Relaxed structures from a DFT study of gaseous OsH2; name: osmium dihydride

They can include metastable forms and fragments. An ion may have rearranged or come apart. Learned potentials proposed many of the starting structures.

The neutral form of OsH2 (2 H and 1 Os atoms, triplet), relaxed in ωB97X-D3(BJ):
3
pbc="F F F"
Os -0.397 0.366 -0.341
H -0.509 -1.203 -0.1
H 0.906 0.837 0.441

The cation of OsH2 (2 H and 1 Os atoms, charge +1, quartet), relaxed in ωB97X-D3(BJ):
3
pbc="F F F"
Os -0.624 0.581 -0.565
H 0.017 -0.709 0.178
H 0.607 0.127 0.387

The anion of OsH2 (2 H and 1 Os atoms, charge -1, quartet), relaxed in ωB97X-D3(BJ):
3
pbc="F F F"
Os -0.011 0.005 0.009
H -0.994 -1.401 -0.394
H 1.005 1.395 0.385
